Relaxed point defects in Ga3MgGeP5 (I-42d)

Each is one defect in a periodic cell, named by the atoms that it adds and removes. Nearby atoms may have rearranged, and its site needn't be the most stable one. Unless it was free, the lattice is the bulk crystal's, which may come from another functional.

Ga in place of one P atom (Ga49Ge16Mg16P79, charge -1, atomic moments summing to 0.6 μB), relaxed in r2SCAN:
160
Lattice="11.0938 0 0 5.5469 11.0938 0 2.7735 -2.7735 27.2256" pbc="T T T"
Ga 0.01 0.014 0.013
Ga 2.772 2.789 0.008
Ga 5.554 5.569 0.006
Ga 11.099 5.557 0.002
Ga 8.323 8.33 0.009
P 1.472 1.321 1.34
P 7.01 1.305 1.292
P 4.077 4.273 1.317
P 9.637 4.252 1.333
P 7.016 6.873 1.342
P 12.567 6.889 1.297
P 9.614 9.809 1.334
P 15.175 9.806 1.328
Ge 8.297 0.012 2.743
Mg 5.566 2.797 2.65
Mg 11.111 2.791 2.723
Ge 13.865 5.593 2.734
Mg 11.09 8.334 2.678
Mg 5.568 8.371 2.719
Ge 2.789 0.037 2.783
Ge 8.333 5.564 2.76
P 4.168 1.378 4.095
P 9.615 1.364 4.104
P 6.983 4.22 4.107
P 12.58 4.236 4.099
P 4.115 6.926 4.115
P 9.661 6.916 4.127
P 12.534 9.74 4.119
P 6.996 9.803 4.172
Ga 5.549 -0.001 5.43
Ga 11.103 5.537 5.422
Ga 5.576 5.591 5.428
Ga 10.982 0.026 5.475
Ga 2.813 2.816 5.488
Ga 8.292 2.783 5.483
Ga 13.851 8.303 5.495
Ga 8.347 8.36 5.507
P 6.881 1.386 6.808
Ga 12.518 1.394 6.81
P 4.275 4.195 6.785
P 9.706 4.194 6.788
P 12.446 6.894 6.81
P 6.897 6.978 6.799
P 9.819 9.679 6.828
P 15.253 9.682 6.825
Ga 2.81 -0.039 8.122
Ga 8.293 -0.01 8.131
Ga 10.976 2.75 8.135
Ga 13.895 5.513 8.1
Ga 8.302 5.573 8.114
Ga 5.548 2.774 8.18
Ga 5.553 8.336 8.188
Ga 11.122 8.281 8.179
P 12.545 4.066 9.434
P 4.166 1.397 9.517
P 9.609 1.415 9.512
P 6.984 4.13 9.49
P 9.662 6.945 9.494
P 15.205 6.956 9.485
P 7.031 9.633 9.511
P 12.526 9.648 9.505
Ge 13.883 2.739 10.825
Ge 13.874 8.304 10.848
Mg 11.107 -0.015 10.886
Ge 8.292 2.767 10.866
Mg 5.539 5.534 10.929
Mg 11.113 5.495 10.887
Ge 8.314 8.271 10.872
Mg 5.562 -0.023 10.961
P 7.008 1.467 12.32
P 12.565 1.453 12.271
P 4.071 4.054 12.281
P 9.626 4.063 12.284
P 7.015 6.977 12.311
P 12.559 6.991 12.269
P 9.619 9.592 12.292
P 15.18 9.616 12.278
Ga 2.767 -0.021 13.601
Ga 8.325 -0.014 13.615
Ga 5.529 2.759 13.626
Ga 11.097 2.754 13.596
Ga 8.324 5.52 13.629
Ga 13.866 5.529 13.6
Ga 11.094 8.295 13.602
Ga 16.639 8.305 13.607
P 6.846 -1.322 14.94
P 12.392 -1.318 14.945
P 4.226 1.287 14.949
P 9.796 1.295 14.944
P 12.394 4.228 14.938
P 15.329 6.842 14.94
P 6.841 4.222 14.958
P 9.793 6.838 14.951
Mg 8.324 2.76 16.298
Mg 13.863 2.769 16.299
Mg 8.321 8.313 16.294
Mg 13.866 8.313 16.297
Ge 5.544 -0.011 16.363
Ge 11.097 -0.006 16.368
Ge 5.544 5.544 16.366
Ge 11.099 5.536 16.367
P 4.194 -1.341 17.738
P 9.74 -1.338 17.738
P 6.897 1.324 17.736
P 12.445 1.329 17.742
P 9.742 4.208 17.739
P 15.287 4.211 17.738
P 6.895 6.88 17.738
P 12.445 6.875 17.74
Ga 5.548 2.771 19.041
Ga 11.094 2.771 19.046
Ga 11.093 8.317 19.045
Ga 16.639 8.32 19.045
Ga 8.32 -0.003 19.103
Ga 13.871 -0.001 19.104
Ga 8.319 5.546 19.101
Ga 13.868 5.546 19.105
P 6.934 -1.437 20.419
P 12.48 -1.434 20.418
P 4.163 1.436 20.42
P 9.706 1.436 20.42
P 6.932 4.112 20.418
P 12.479 4.112 20.42
P 9.705 6.982 20.419
P 15.253 6.984 20.422
Ga 5.551 0.002 21.734
Ga 11.095 0.004 21.734
Ga 11.094 5.55 21.734
Ga 16.641 5.55 21.735
Ga 8.321 2.776 21.791
Ga 13.868 2.775 21.791
Ga 8.32 8.324 21.789
Ga 13.868 8.325 21.796
P 4.125 -1.329 23.096
P 9.671 -1.323 23.101
P 6.968 1.341 23.1
P 12.516 1.338 23.099
P 9.671 4.22 23.098
P 15.217 4.217 23.1
P 12.514 6.884 23.098
P 18.063 6.886 23.098
Ge 8.32 0.011 24.472
Ge 13.871 0.005 24.465
Mg 5.55 2.783 24.543
Mg 11.096 2.782 24.538
Ge 8.326 5.559 24.467
Ge 13.865 5.551 24.467
Mg 11.092 8.327 24.537
Mg 16.645 8.335 24.537
P 7.006 -1.29 25.889
P 12.575 -1.299 25.893
P 9.627 1.32 25.896
P 15.171 1.314 25.891
P 12.563 4.248 25.896
P 7.024 4.255 25.887
P 9.627 6.863 25.899
P 15.164 6.872 25.879
Ga 8.301 -2.767 27.214
Ga 11.106 0.01 27.222
Ga 16.648 5.575 27.207

Ga in place of one Mg atom (Ga49Ge16Mg15P80, charge +1), relaxed in r2SCAN:
160
Lattice="11.0938 0 0 5.5469 11.0938 0 2.7735 -2.7735 27.2256" pbc="T T T"
Ga 5.549 5.546 -0.002
Ga 11.094 5.545 -0.003
Ga 8.32 8.318 -0.003
Ga 5.548 11.092 0.003
P 1.474 1.3 1.333
P 7.014 1.303 1.33
P 4.079 4.244 1.33
P 9.626 4.243 1.332
P 7.016 6.848 1.334
P 12.562 6.847 1.331
P 9.629 9.787 1.33
P 15.168 9.79 1.333
Mg 5.55 2.777 2.684
Mg 11.097 2.772 2.68
Mg 5.546 8.32 2.682
Mg 11.092 8.314 2.685
Ge 2.782 -0.003 2.755
Ge 8.313 -0.002 2.755
Ge 8.321 5.544 2.757
Ge 13.868 5.545 2.754
P 4.117 1.35 4.133
P 9.653 1.35 4.124
P 6.987 4.197 4.137
P 12.536 4.192 4.131
P 4.106 6.899 4.132
P 9.655 6.893 4.136
P 6.991 9.74 4.127
P 12.525 9.74 4.133
Ga 5.548 -0.002 5.448
Ga 11.095 -0.001 5.422
Ga 11.094 5.537 5.44
Ga 5.55 5.554 5.439
Ga 2.786 2.777 5.484
Ga 8.324 2.771 5.489
Ga 8.322 8.318 5.49
Ga 13.857 8.314 5.485
P 6.903 1.382 6.824
P 12.433 1.39 6.798
P 9.754 4.148 6.826
P 4.217 4.16 6.816
P 6.891 6.941 6.826
P 12.427 6.93 6.818
P 9.739 9.709 6.826
P 15.302 9.702 6.801
Ga 2.763 0.025 8.118
Ga 8.332 -0.024 8.119
Ga 8.321 5.542 8.129
Ga 13.868 5.543 8.116
Ga 5.554 2.767 8.18
Ga 11.114 2.767 8.178
Ga 5.528 8.321 8.177
Ga 11.09 8.323 8.18
P 4.104 1.416 9.487
P 9.719 1.362 9.536
P 7.017 4.091 9.497
P 12.516 4.137 9.49
P 9.625 6.998 9.494
P 15.215 6.955 9.489
P 6.925 9.727 9.533
P 12.538 9.676 9.488
Ge 13.836 2.753 10.819
Ge 13.896 8.337 10.821
Mg 5.547 -0.001 10.93
Ga 11.096 -0.002 10.912
Ge 8.347 2.761 10.882
Mg 5.541 5.498 10.931
Mg 11.098 5.594 10.933
Ge 8.295 8.329 10.88
P 12.495 1.402 12.227
P 15.24 9.69 12.224
P 7.021 1.469 12.285
P 4.037 4.032 12.276
P 9.642 4.088 12.283
P 6.997 7.003 12.281
P 12.602 7.058 12.28
P 9.62 9.622 12.283
Ga 2.762 -0.028 13.615
Ga 8.335 0.024 13.615
Ga 5.539 2.768 13.611
Ga 11.076 2.764 13.611
Ga 8.32 5.546 13.619
Ga 13.868 5.544 13.603
Ga 11.1 8.323 13.611
Ga 16.658 8.327 13.61
P 6.863 -1.304 14.924
P 4.232 1.301 14.925
P 6.838 4.243 14.93
P 12.403 4.23 14.922
P 9.802 6.847 14.929
P 15.329 6.863 14.921
P 12.395 -1.311 14.951
P 9.794 1.308 14.952
Mg 8.31 2.781 16.3
Mg 13.872 2.774 16.301
Mg 8.332 8.31 16.3
Mg 13.864 8.319 16.302
Ge 5.548 -0.001 16.361
Ge 11.093 -0.002 16.384
Ge 11.094 5.533 16.364
Ge 5.548 5.562 16.363
P 4.201 -1.337 17.727
P 9.738 -1.336 17.738
P 6.893 1.336 17.727
P 12.449 1.335 17.735
P 9.741 4.209 17.733
P 15.29 4.223 17.725
P 6.899 6.885 17.734
P 12.445 6.872 17.727
Ga 5.546 2.78 19.041
Ga 11.094 2.772 19.049
Ga 11.094 8.314 19.042
Ga 8.316 0.002 19.104
Ga 13.873 -0.002 19.103
Ga 8.321 5.547 19.104
Ga 13.868 5.547 19.104
Ga 16.641 8.322 19.051
P 6.933 -1.439 20.413
P 12.484 -1.435 20.416
P 4.162 1.438 20.413
P 9.705 1.436 20.417
P 6.934 4.113 20.415
P 12.482 4.112 20.416
P 9.707 6.982 20.416
P 15.253 6.983 20.417
Ga 5.548 0.001 21.731
Ga 11.095 0.001 21.733
Ga 11.094 5.548 21.734
Ga 16.64 5.548 21.735
Ga 8.319 2.774 21.791
Ga 13.868 2.773 21.79
Ga 8.323 8.321 21.792
Ga 13.868 8.322 21.791
P 4.128 -1.333 23.098
P 9.675 -1.335 23.098
P 6.969 1.332 23.098
P 12.516 1.334 23.098
P 9.671 4.213 23.098
P 15.219 4.213 23.099
P 6.97 6.881 23.098
P 12.516 6.881 23.098
Ge 8.321 -0.002 24.464
Ge 13.867 -0.001 24.463
Mg 5.547 2.772 24.538
Mg 11.094 2.774 24.538
Ge 8.32 5.547 24.464
Ge 13.867 5.547 24.464
Mg 11.093 8.319 24.54
Mg 16.643 8.32 24.54
P 7.019 -1.307 25.896
P 12.568 -1.307 25.898
P 9.623 1.305 25.895
P 15.17 1.304 25.896
P 7.018 4.24 25.896
P 12.565 4.24 25.897
P 9.621 6.851 25.898
P 15.17 6.851 25.896
Ga 5.549 -0.001 27.221
Ga 11.095 -0.001 27.222
Ga 16.64 5.545 27.222
Ga 13.868 8.319 27.222

Ge in place of one Mg atom (Ga48Ge17Mg15P80, charge +2), relaxed in r2SCAN:
160
Lattice="11.0938 0 0 5.5469 11.0938 0 2.7735 -2.7735 27.2256" pbc="T T T"
Ga 5.548 11.092 0
P 1.476 1.301 1.331
P 7.012 1.306 1.328
P 4.08 4.244 1.328
P 9.626 4.243 1.331
P 7.016 6.848 1.333
P 12.561 6.848 1.328
P 9.631 9.785 1.328
P 15.167 9.789 1.332
Ge 2.786 -0.002 2.745
Ge 8.311 0 2.744
Mg 5.551 2.781 2.679
Mg 11.098 2.772 2.672
Ge 8.321 5.544 2.75
Ge 13.868 5.546 2.743
Mg 5.545 8.321 2.675
Mg 11.09 8.311 2.68
P 4.121 1.35 4.13
P 9.649 1.353 4.121
P 6.988 4.199 4.139
P 12.537 4.194 4.127
P 4.104 6.899 4.129
P 9.653 6.892 4.138
P 6.993 9.743 4.123
P 12.523 9.74 4.128
Ga 5.549 -0.002 5.439
Ga 11.093 0.001 5.406
Ga 11.093 5.534 5.43
Ga 5.549 5.557 5.43
Ga 2.793 2.783 5.468
Ga 8.325 2.773 5.481
Ga 8.319 8.319 5.48
Ga 13.849 8.309 5.469
P 6.909 1.383 6.822
P 12.437 1.39 6.783
P 9.751 4.147 6.83
P 4.222 4.159 6.812
P 6.895 6.94 6.828
P 12.421 6.93 6.813
P 9.736 9.708 6.822
P 15.303 9.697 6.784
Ga 8.324 -0.053 8.09
Ga 2.771 0.044 8.093
Ga 8.321 5.542 8.13
Ga 13.868 5.544 8.094
Ga 5.557 2.765 8.171
Ga 11.147 2.784 8.153
Ga 5.499 8.303 8.153
Ga 11.086 8.324 8.171
P 4.104 1.412 9.482
P 9.726 1.362 9.525
P 7.027 4.077 9.496
P 12.516 4.152 9.488
P 15.217 6.942 9.487
P 9.615 7.01 9.493
P 6.914 9.726 9.53
P 12.538 9.677 9.483
Ge 13.837 2.758 10.793
Ge 13.896 8.331 10.796
Mg 5.547 -0.001 10.931
Ge 11.097 0.003 10.903
Ge 8.344 2.765 10.906
Mg 5.538 5.477 10.934
Mg 11.1 5.614 10.936
Ge 8.297 8.32 10.905
P 12.484 1.403 12.228
P 15.256 9.689 12.22
P 7.019 1.467 12.292
P 4.021 4.014 12.28
P 9.643 4.099 12.284
P 6.994 6.991 12.284
P 12.617 7.075 12.283
P 9.621 9.623 12.289
Ga 2.767 -0.047 13.638
Ga 8.331 0.041 13.633
Ga 5.534 2.766 13.623
Ga 11.045 2.78 13.637
Ga 8.32 5.546 13.637
Ga 13.867 5.544 13.604
Ga 11.104 8.325 13.622
Ga 16.686 8.31 13.637
P 6.867 -1.303 14.926
P 4.229 1.3 14.93
P 6.831 4.244 14.933
P 12.407 4.229 14.922
P 9.809 6.846 14.932
P 15.323 6.862 14.922
P 12.395 -1.311 14.966
P 9.791 1.307 14.965
Mg 8.302 2.787 16.312
Mg 13.871 2.775 16.313
Mg 8.339 8.305 16.312
Mg 13.863 8.319 16.314
Ge 5.547 -0.004 16.374
Ge 11.092 -0.002 16.403
Ge 11.095 5.53 16.377
Ge 5.548 5.566 16.375
P 4.201 -1.339 17.731
P 9.737 -1.338 17.744
P 6.891 1.338 17.729
P 12.449 1.336 17.74
P 9.741 4.206 17.736
P 15.29 4.225 17.726
P 6.9 6.887 17.737
P 12.446 6.87 17.729
Ga 5.545 2.782 19.048
Ga 11.094 8.312 19.05
Ga 8.314 0.004 19.111
Ga 13.873 -0.001 19.112
Ga 11.094 2.772 19.06
Ga 8.322 5.548 19.111
Ga 13.869 5.548 19.112
Ga 16.643 8.322 19.062
P 6.934 -1.439 20.413
P 12.486 -1.434 20.42
P 4.162 1.439 20.414
P 9.704 1.435 20.419
P 6.935 4.114 20.416
P 12.483 4.113 20.418
P 9.706 6.981 20.419
P 15.253 6.983 20.42
Ga 5.549 0.001 21.734
Ga 11.095 0.001 21.737
Ga 11.095 5.547 21.738
Ga 16.641 5.548 21.738
Ga 8.318 2.774 21.794
Ga 13.868 2.773 21.794
Ga 8.323 8.321 21.796
Ga 13.867 8.322 21.796
P 4.128 -1.332 23.098
P 9.675 -1.335 23.099
P 6.97 1.332 23.098
P 12.516 1.335 23.098
P 9.671 4.213 23.098
P 15.219 4.213 23.1
P 6.97 6.881 23.098
P 12.515 6.882 23.099
Ge 8.322 -0.002 24.464
Ge 13.867 -0.001 24.464
Mg 5.547 2.772 24.538
Mg 11.094 2.774 24.538
Ge 8.32 5.547 24.465
Ge 13.866 5.547 24.464
Mg 11.092 8.32 24.54
Mg 16.643 8.32 24.54
P 7.019 -1.307 25.894
P 12.569 -1.307 25.898
P 9.624 1.305 25.895
P 15.17 1.304 25.895
P 7.018 4.24 25.896
P 12.565 4.241 25.896
P 9.62 6.851 25.898
P 15.17 6.851 25.894
Ga 5.55 -0.001 27.216
Ga 11.096 0 27.217
Ga 8.323 2.773 27.219
Ga 13.867 2.772 27.218
Ga 11.093 5.545 27.218
Ga 16.639 5.545 27.217
Ga 13.868 8.319 27.218

Ge in place of one Mg atom (Ga48Ge17Mg15P80, charge +1, atomic moments summing to 0.5 μB), relaxed in r2SCAN:
160
Lattice="11.0938 0 0 5.5469 11.0938 0 2.7735 -2.7735 27.2256" pbc="T T T"
Ga 5.548 5.546 -0.002
Ga 11.094 5.546 -0.002
Ga 5.548 11.092 -0.002
P 1.474 1.3 1.327
P 7.014 1.302 1.329
P 4.081 4.241 1.33
P 9.627 4.241 1.329
P 7.016 6.848 1.33
P 12.562 6.849 1.331
P 9.628 9.787 1.331
P 15.17 9.79 1.328
Mg 5.549 2.774 2.684
Mg 11.098 2.771 2.677
Mg 5.545 8.319 2.678
Mg 11.094 8.316 2.686
Ge 2.779 -0.001 2.752
Ge 8.317 -0.003 2.751
Ge 8.323 5.545 2.75
Ge 13.869 5.545 2.751
P 4.112 1.349 4.133
P 9.655 1.349 4.122
P 6.99 4.197 4.129
P 12.534 4.193 4.128
P 4.109 6.898 4.129
P 9.653 6.893 4.132
P 6.987 9.742 4.123
P 12.531 9.741 4.133
Ga 5.547 -0.002 5.444
Ga 11.095 0 5.424
Ga 11.091 5.539 5.435
Ga 5.552 5.552 5.434
Ga 2.777 2.774 5.484
Ga 8.321 2.768 5.48
Ga 8.322 8.323 5.482
Ga 13.867 8.318 5.484
P 6.895 1.391 6.818
P 12.427 1.385 6.812
P 9.743 4.148 6.815
P 4.208 4.161 6.805
P 6.9 6.942 6.815
P 12.436 6.929 6.805
P 9.747 9.7 6.82
P 15.308 9.708 6.813
Ga 2.774 0.012 8.111
Ga 8.318 -0.013 8.111
Ga 8.321 5.543 8.125
Ga 13.867 5.543 8.11
Ga 5.545 2.78 8.173
Ga 11.098 2.775 8.173
Ga 5.543 8.313 8.172
Ga 11.099 8.31 8.172
P 4.11 1.407 9.48
P 9.628 1.445 9.531
P 12.52 4.126 9.483
P 6.953 4.155 9.482
P 9.688 6.936 9.481
P 15.211 6.965 9.482
P 7.015 9.642 9.529
P 12.53 9.685 9.479
Ge 11.096 -0.002 10.832
Ge 13.835 2.739 10.807
Ge 13.897 8.351 10.807
Mg 5.547 0 10.936
Ge 8.279 2.827 10.872
Ge 8.361 8.26 10.873
Mg 5.499 5.52 10.952
Mg 11.138 5.571 10.954
P 12.483 1.395 12.237
P 15.251 9.698 12.233
P 7.012 1.483 12.286
P 4.022 4.014 12.285
P 9.629 4.097 12.28
P 7.01 6.99 12.279
P 12.617 7.075 12.285
P 9.628 9.611 12.283
Ga 2.756 -0.051 13.615
Ga 8.337 0.047 13.613
Ga 5.531 2.761 13.624
Ga 11.047 2.766 13.612
Ga 8.322 5.546 13.632
Ga 13.868 5.545 13.607
Ga 11.107 8.331 13.622
Ga 16.686 8.326 13.607
P 6.872 -1.294 14.926
P 4.222 1.289 14.927
P 6.834 4.242 14.937
P 12.395 4.231 14.917
P 9.808 6.852 14.938
P 15.341 6.862 14.915
P 12.397 -1.317 14.966
P 9.788 1.313 14.966
Mg 8.302 2.786 16.314
Mg 13.865 2.773 16.296
Mg 8.339 8.308 16.314
Mg 13.871 8.319 16.297
Ge 5.548 -0.002 16.367
Ge 11.094 0 16.391
Ge 11.097 5.535 16.372
Ge 5.545 5.559 16.371
P 4.203 -1.336 17.738
P 9.741 -1.338 17.741
P 6.891 1.334 17.737
P 12.448 1.336 17.741
P 9.742 4.211 17.739
P 15.284 4.218 17.727
P 6.899 6.883 17.739
P 12.45 6.878 17.73
Ga 5.544 2.78 19.046
Ga 11.096 8.314 19.049
Ga 8.317 0.001 19.108
Ga 13.873 0 19.11
Ga 11.094 2.774 19.055
Ga 8.321 5.548 19.11
Ga 13.868 5.548 19.107
Ga 16.641 8.32 19.056
P 6.934 -1.438 20.418
P 12.484 -1.435 20.419
P 4.162 1.439 20.419
P 9.706 1.434 20.42
P 6.934 4.112 20.419
P 12.482 4.113 20.42
P 9.707 6.982 20.421
P 15.253 6.982 20.422
Ga 5.547 0 21.735
Ga 11.095 0 21.737
Ga 11.095 5.547 21.737
Ga 16.642 5.548 21.737
Ga 8.32 2.773 21.793
Ga 13.868 2.774 21.794
Ga 8.322 8.322 21.795
Ga 13.867 8.322 21.795
P 4.126 -1.333 23.101
P 9.674 -1.335 23.101
P 6.97 1.332 23.099
P 12.516 1.334 23.1
P 9.673 4.212 23.1
P 15.22 4.213 23.101
P 6.971 6.88 23.1
P 12.517 6.881 23.101
Ge 8.321 -0.001 24.465
Ge 13.867 0 24.466
Mg 5.548 2.772 24.539
Mg 11.094 2.773 24.54
Ge 8.321 5.545 24.464
Ge 13.867 5.546 24.465
Mg 11.093 8.32 24.54
Mg 16.643 8.319 24.541
P 7.02 -1.307 25.895
P 12.567 -1.306 25.897
P 9.623 1.305 25.896
P 15.17 1.305 25.896
P 7.019 4.24 25.896
P 12.566 4.241 25.896
P 9.622 6.85 25.897
P 15.17 6.851 25.896
Ga 5.549 0 27.219
Ga 11.094 -0.001 27.221
Ga 11.095 5.545 27.222
Ga 16.64 5.544 27.22
Ga 13.868 8.318 27.223

Ge in place of one Ga atom (Ga47Ge17Mg16P80, charge -1), loosely relaxed in r2SCAN:
160
Lattice="11.0938 0 0 5.5469 11.0938 0 2.7735 -2.7735 27.2256" pbc="T T T"
Ga 2.777 2.772 0.042
Ga 8.325 8.324 -0.002
Ga 13.863 8.314 0
P 7.022 1.302 1.326
P 9.622 4.244 1.326
P 4.095 4.251 1.35
P 12.562 6.846 1.337
P 7.013 6.851 1.326
P 9.623 9.795 1.335
P 15.176 9.789 1.325
P 1.456 1.295 1.351
Mg 5.557 2.768 2.687
Mg 11.086 2.778 2.687
Ge 8.318 5.547 2.75
Mg 5.547 8.32 2.681
Mg 11.093 8.321 2.681
Ge 2.77 -0.005 2.763
Ge 8.324 -0.002 2.75
Ge 13.871 5.548 2.76
P 4.108 1.351 4.127
P 9.653 1.35 4.127
P 6.99 4.195 4.128
P 12.536 4.193 4.129
P 4.109 6.903 4.13
P 9.653 6.897 4.124
P 6.985 9.734 4.132
P 12.535 9.742 4.123
Ga 5.548 -0.001 5.432
Ga 11.095 -0.001 5.434
Ga 5.549 5.547 5.433
Ga 11.096 5.547 5.431
Ga 2.777 2.771 5.492
Ga 8.323 2.772 5.493
Ga 8.322 8.316 5.493
Ga 13.869 8.322 5.491
P 6.885 1.386 6.807
P 12.434 1.385 6.807
P 4.209 4.161 6.807
P 9.758 4.161 6.807
P 6.887 6.93 6.81
P 12.433 6.935 6.807
P 9.756 9.706 6.808
P 15.301 9.709 6.809
Ga 2.773 -0.003 8.123
Ga 8.319 0.001 8.124
Ga 8.321 5.543 8.124
Ga 13.868 5.547 8.122
Ga 5.547 2.774 8.181
Ga 11.095 2.772 8.179
Ga 5.547 8.321 8.178
Ga 11.095 8.32 8.181
P 4.104 1.424 9.487
P 9.654 1.423 9.486
P 6.987 4.124 9.489
P 12.532 4.126 9.486
P 9.653 6.969 9.488
P 15.2 6.971 9.485
P 6.984 9.672 9.487
P 12.534 9.672 9.488
Mg 5.545 0.003 10.924
Mg 11.092 0.001 10.927
Ge 8.322 2.774 10.856
Ge 13.865 2.776 10.855
Mg 5.546 5.55 10.926
Mg 11.091 5.546 10.928
Ge 8.317 8.32 10.854
Ge 13.868 8.321 10.855
P 7.019 1.466 12.276
P 12.552 1.479 12.279
P 4.08 4.078 12.277
P 9.623 4.079 12.284
P 7.016 7.015 12.282
P 12.559 7.019 12.276
P 9.62 9.63 12.273
P 15.178 9.62 12.281
Ga 2.768 0.006 13.605
Ga 8.323 -0.003 13.611
Ga 5.546 2.765 13.603
Ga 11.092 2.782 13.619
Ga 8.321 5.548 13.622
Ga 13.867 5.549 13.608
Ga 11.092 8.33 13.601
Ga 16.642 8.315 13.617
P 6.854 -1.307 14.925
P 12.394 -1.301 14.937
P 4.236 1.306 14.923
P 9.793 1.303 14.939
P 6.849 4.226 14.931
P 12.397 4.252 14.937
P 15.337 6.845 14.937
P 9.791 6.872 14.931
Mg 8.329 2.775 16.306
Mg 13.859 2.768 16.29
Mg 8.309 8.321 16.306
Mg 13.874 8.327 16.29
Ge 5.544 0.001 16.358
Ge 11.093 0 16.374
Ge 5.543 5.526 16.365
Ge 11.097 5.572 16.364
P 4.191 -1.342 17.728
P 9.74 -1.329 17.739
P 6.897 1.345 17.725
P 12.445 1.331 17.739
P 9.745 4.228 17.726
P 15.274 4.202 17.735
P 6.892 6.871 17.729
P 12.459 6.893 17.734
Ga 5.548 2.776 19.044
Ga 11.083 2.784 19.028
Ga 11.09 8.319 19.043
Ga 16.646 8.313 19.032
Ga 8.3 0.015 19.089
Ga 13.882 -0.012 19.093
Ga 8.319 5.548 19.105
Ga 13.867 5.549 19.108
P 9.604 1.527 20.338
P 12.57 -1.517 20.351
P 6.926 -1.43 20.412
P 4.163 1.433 20.415
P 6.898 4.145 20.417
P 12.491 4.091 20.413
P 9.737 6.952 20.416
P 15.238 7.007 20.417
Ga 5.546 0.002 21.726
Ge 11.087 0.007 21.7
Ga 11.097 5.504 21.732
Ga 16.633 5.593 21.734
Ga 8.268 2.798 21.778
Ga 13.892 2.782 21.797
Ga 8.368 8.301 21.779
Ga 13.835 8.316 21.798
P 4.139 -1.33 23.101
P 6.955 1.332 23.1
P 9.656 4.187 23.101
P 15.235 4.234 23.093
P 6.985 6.907 23.101
P 12.497 6.859 23.094
P 9.603 -1.377 23.151
P 12.587 1.372 23.152
Ge 8.285 -0.017 24.476
Ge 13.905 0.017 24.479
Mg 5.538 2.776 24.537
Mg 11.098 2.77 24.543
Ge 8.32 5.546 24.454
Ge 13.867 5.547 24.456
Mg 11.1 8.318 24.538
Mg 16.638 8.323 24.545
P 6.994 -1.306 25.928
P 12.576 -1.298 25.889
P 9.613 1.298 25.887
P 15.198 1.304 25.931
P 7.018 4.244 25.893
P 12.566 4.243 25.9
P 9.622 6.848 25.894
P 15.169 6.849 25.901
Ga 2.776 -2.772 27.218
Ga 8.32 -2.774 27.222
Ga 11.095 0.001 27.21
Ga 8.32 2.772 27.217
Ga 13.87 2.772 27.222
